Relaxed structures: P63mc KSnAs(10-10) on Pnma LaYO3(001)

2 cells of KSnAs(10-10) on 2 of LaYO3(001), with [1-210] along [010]; the film is strained by +3.0% and −4.3% in the plane and +0.8% along its normal. The learned potential PET-MAD placed the film on the substrate, for up to three pairs of terminations. DFT then relaxed up to 6 Å on each side of the interface, with the rest of the substrate held and the rest of the film rigid, and the same atoms of each slab alone.

The interface (28 As, 28 K, 28 La, 84 O, 28 Sn and 28 Y atoms), relaxed in r2SCAN+rVV10:
224
Lattice="0 8.4871 0 -12.1492 0 0 0 0 57.6" pbc="T T F"
O -9.889 0.183 6.904
O -3.814 0.183 6.904
O -9.886 4.059 6.908
O -3.811 4.059 6.908
O -11.598 6.366 7.316
O -5.524 6.366 7.316
La -9.209 6.367 7.431
La -3.135 6.367 7.431
La -8.892 2.121 7.611
La -2.817 2.121 7.611
Y -11.924 4.265 7.766
Y -5.849 4.265 7.766
Y -11.925 8.466 7.767
Y -5.851 8.466 7.767
O -6.495 2.121 7.908
O -0.42 2.121 7.908
O -7.84 4.893 8.804
O -1.766 4.893 8.804
O -7.844 7.842 8.798
O -1.77 7.842 8.798
O -11.135 4.527 9.724
O -5.06 4.527 9.724
O -11.139 8.207 9.724
O -5.064 8.207 9.724
O -9.428 2.122 9.85
O -3.353 2.122 9.85
La -6.401 6.364 10.486
La -0.327 6.364 10.486
Y -9.078 4.263 10.582
Y -3.003 4.263 10.582
Y -9.079 8.466 10.582
Y -3.004 8.466 10.582
La -11.786 2.122 10.761
La -5.711 2.122 10.761
O -8.758 6.366 11.366
O -2.684 6.366 11.366
O -7.253 0.587 11.739
O -1.178 0.587 11.739
O -7.253 3.657 11.739
O -1.178 3.657 11.739
O -10.29 0.587 12.421
O -4.215 0.587 12.421
O -10.29 3.657 12.421
O -4.215 3.657 12.421
O -11.785 6.365 12.783
O -5.711 6.365 12.783
Y -6.075 0 13.547
Y 0 0 13.547
La -8.81 2.122 13.454
La -2.735 2.122 13.454
Y -6.075 4.244 13.547
Y 0 4.244 13.547
La -9.414 6.365 13.64
La -3.339 6.365 13.64
O -6.438 2.122 14.311
O -0.364 2.122 14.311
O -7.934 4.83 14.673
O -1.859 4.83 14.673
O -7.934 7.901 14.673
O -1.859 7.901 14.673
O -10.971 4.83 15.355
O -4.896 4.83 15.355
O -10.971 7.901 15.355
O -4.896 7.901 15.355
O -9.476 2.122 15.717
O -3.401 2.122 15.717
La -6.377 6.365 16.388
La -0.302 6.365 16.388
Y -9.112 0 16.481
Y -3.037 0 16.481
Y -9.112 4.244 16.481
Y -3.037 4.244 16.481
La -11.847 2.122 16.574
La -5.772 2.122 16.574
O -8.748 6.365 17.244
O -2.674 6.365 17.244
O -7.253 0.587 17.607
O -1.178 0.587 17.607
O -7.253 3.657 17.607
O -1.178 3.657 17.607
O -10.29 0.587 18.288
O -4.215 0.587 18.288
O -10.29 3.657 18.288
O -4.215 3.657 18.288
O -11.785 6.365 18.651
O -5.711 6.365 18.651
La -8.81 2.122 19.321
La -2.735 2.122 19.321
Y -6.075 0 19.415
Y 0 0 19.415
Y -6.075 4.244 19.415
Y 0 4.244 19.415
La -9.414 6.365 19.508
La -3.339 6.365 19.508
O -6.438 2.122 20.178
O -0.364 2.122 20.178
O -7.934 4.83 20.541
O -1.859 4.83 20.541
O -7.934 7.901 20.541
O -1.859 7.901 20.541
O -10.871 4.88 21.12
O -10.868 7.846 21.117
O -4.902 4.81 21.271
O -4.903 7.929 21.274
O -9.492 2.12 21.64
O -3.328 2.124 21.671
La -0.326 6.364 22.192
Y -9.123 0.009 22.272
Y -9.122 4.235 22.276
La -6.293 6.369 22.331
Y -3.02 4.249 22.428
Y -3.017 8.486 22.429
La -11.933 2.127 22.461
La -5.723 2.12 22.48
O -8.668 6.365 22.992
O -0.9 0.132 23.098
O -0.906 4.113 23.102
O -2.868 6.368 23.223
O -7.238 0.533 23.506
O -7.238 3.707 23.501
O -10.271 0.473 24.188
O -4.31 0.645 24.227
O -4.309 3.617 24.234
O -10.291 3.724 24.164
O -11.769 6.363 24.568
O -5.785 6.371 24.919
La -8.84 2.118 25.043
O -0.873 2.12 24.954
Y -0.167 0.023 25.13
Y -0.158 4.217 25.132
La -9.432 6.393 25.097
Y -6.156 0.067 25.343
Y -6.167 4.188 25.338
La -3.247 6.359 25.521
La -3.029 2.129 25.691
O -6.569 2.128 25.921
O -2.076 4.485 26.104
O -2.083 8.238 26.099
O -8.283 4.596 26.259
O -8.271 8.159 26.279
As -11.018 2.133 27.639
As -11.155 6.379 27.841
Sn -9.383 4.307 28.039
K -6.954 6.375 28.021
Sn -9.383 8.448 28.053
K -7.001 2.131 28.418
As -4.785 0 28.525
As -4.784 4.263 28.523
K -1.37 4.291 28.693
K -1.373 8.459 28.689
Sn -3.826 2.131 29.988
Sn -3.837 6.374 30.005
Sn -10.093 2.14 30.414
Sn -10.093 6.379 30.47
K -7.281 4.281 31.177
K -7.283 8.47 31.181
As -11.515 0.03 31.349
As -11.518 4.247 31.351
As -5.301 2.13 32.436
K -1.401 2.142 32.438
As -5.301 6.373 32.436
K -1.401 6.386 32.438
Sn -4.024 0.019 33.624
Sn -4.024 4.263 33.624
Sn -10.098 0.018 33.663
Sn -10.098 4.261 33.663
K -7.473 2.142 34.849
K -7.473 6.386 34.849
As -11.376 2.129 34.85
As -11.376 6.373 34.85
As -5.301 0.008 36.031
K -1.401 0.021 36.034
As -5.301 4.252 36.031
K -1.401 4.264 36.034
Sn -4.024 2.141 37.219
Sn -4.024 6.384 37.219
Sn -10.098 2.139 37.259
Sn -10.098 6.383 37.259
As -11.376 0.008 38.445
K -7.473 0.021 38.444
As -11.376 4.251 38.445
K -7.473 4.264 38.444
As -5.301 2.13 39.626
K -1.401 2.142 39.629
As -5.301 6.373 39.626
K -1.401 6.386 39.629
Sn -4.024 0.019 40.814
Sn -4.024 4.263 40.814
Sn -10.098 0.018 40.854
Sn -10.098 4.261 40.854
As -11.376 2.129 42.041
K -7.473 2.142 42.039
As -11.376 6.373 42.041
K -7.473 6.386 42.039
As -5.301 0.008 43.222
K -1.401 0.021 43.224
As -5.301 4.252 43.222
K -1.401 4.264 43.224
Sn -10.098 2.139 44.449
Sn -4.024 2.141 44.409
Sn -10.098 6.383 44.449
Sn -4.024 6.384 44.409
As -11.376 0.008 45.636
K -7.473 0.021 45.635
As -11.376 4.251 45.636
K -7.473 4.264 45.635
As -5.275 2.154 46.824
As -5.275 6.398 46.824
K -1.283 2.136 46.962
K -1.283 6.379 46.962
Sn -3.966 0.036 48.013
Sn -10.076 4.237 48.017
Sn -3.966 4.279 48.013
Sn -10.076 8.481 48.017
As -11.113 2.114 49.293
As -11.113 6.357 49.293
K -7.672 2.087 49.511
K -7.672 6.331 49.511
As -5.323 4.199 50.421
As -5.323 8.442 50.421
Sn -3.708 2.076 50.724
K -0.819 4.23 50.719
Sn -3.708 6.319 50.724
K -0.819 8.474 50.719

The strained slab of P63mc KSnAs(10-10) alone (28 As, 28 K and 28 Sn atoms), relaxed in r2SCAN+rVV10:
84
Lattice="0 8.4871 0 -12.1492 0 0 0 0 38.4" pbc="T T F"
Sn -9.805 4.305 7.47
K -6.822 6.375 7.477
Sn -9.801 8.455 7.487
K -6.997 2.132 7.701
As -11.365 2.137 7.918
As -11.463 6.378 7.89
K -1.565 0.033 8.813
K -1.565 4.23 8.814
As -5.001 0.009 8.975
As -5.005 4.253 8.976
Sn -10.042 2.129 10.345
Sn -4.019 2.131 10.288
Sn -10.053 6.377 10.273
Sn -4.005 6.374 10.287
K -7.356 4.271 11.317
K -7.354 8.483 11.316
As -11.394 0.015 11.486
As -11.392 4.259 11.486
As -5.307 2.134 12.674
K -1.406 2.147 12.677
As -5.307 6.378 12.674
K -1.406 6.39 12.677
Sn -10.104 0.022 13.902
Sn -4.029 0.023 13.862
Sn -10.104 4.266 13.902
Sn -4.029 4.267 13.862
As -11.382 2.134 15.089
K -7.479 2.147 15.087
As -11.382 6.377 15.089
K -7.479 6.39 15.087
As -5.307 0.012 16.27
K -1.406 0.025 16.272
As -5.307 4.256 16.27
K -1.406 4.268 16.272
Sn -10.104 2.144 17.497
Sn -4.029 2.145 17.457
Sn -10.104 6.387 17.497
Sn -4.029 6.389 17.457
As -11.382 0.012 18.684
K -7.479 0.025 18.683
As -11.382 4.256 18.684
K -7.479 4.269 18.683
As -5.307 2.134 19.865
K -1.406 2.147 19.867
As -5.307 6.378 19.865
K -1.406 6.39 19.867
Sn -10.104 0.022 21.092
Sn -4.029 0.023 21.053
Sn -10.104 4.266 21.092
Sn -4.029 4.267 21.053
As -11.382 2.134 22.279
K -7.479 2.147 22.278
As -11.382 6.377 22.279
K -7.479 6.39 22.278
As -5.307 0.012 23.46
K -1.406 0.025 23.463
As -5.307 4.256 23.46
K -1.406 4.268 23.463
Sn -4.029 2.145 24.648
Sn -4.029 6.389 24.648
Sn -10.104 2.144 24.688
Sn -10.104 6.387 24.688
As -11.382 0.012 25.875
K -7.479 0.025 25.873
As -11.382 4.256 25.875
K -7.479 4.269 25.873
As -5.28 2.158 27.062
As -5.28 6.402 27.062
K -1.289 2.14 27.2
K -1.289 6.384 27.2
Sn -3.971 0.04 28.252
Sn -10.082 4.242 28.255
Sn -3.971 4.284 28.252
Sn -10.082 8.485 28.255
As -11.119 2.118 29.532
As -11.119 6.362 29.532
K -7.678 2.092 29.75
K -7.678 6.335 29.75
As -5.329 4.203 30.66
As -5.329 8.446 30.66
Sn -3.714 2.08 30.962
K -0.825 4.235 30.958
Sn -3.714 6.324 30.962
K -0.825 8.478 30.958
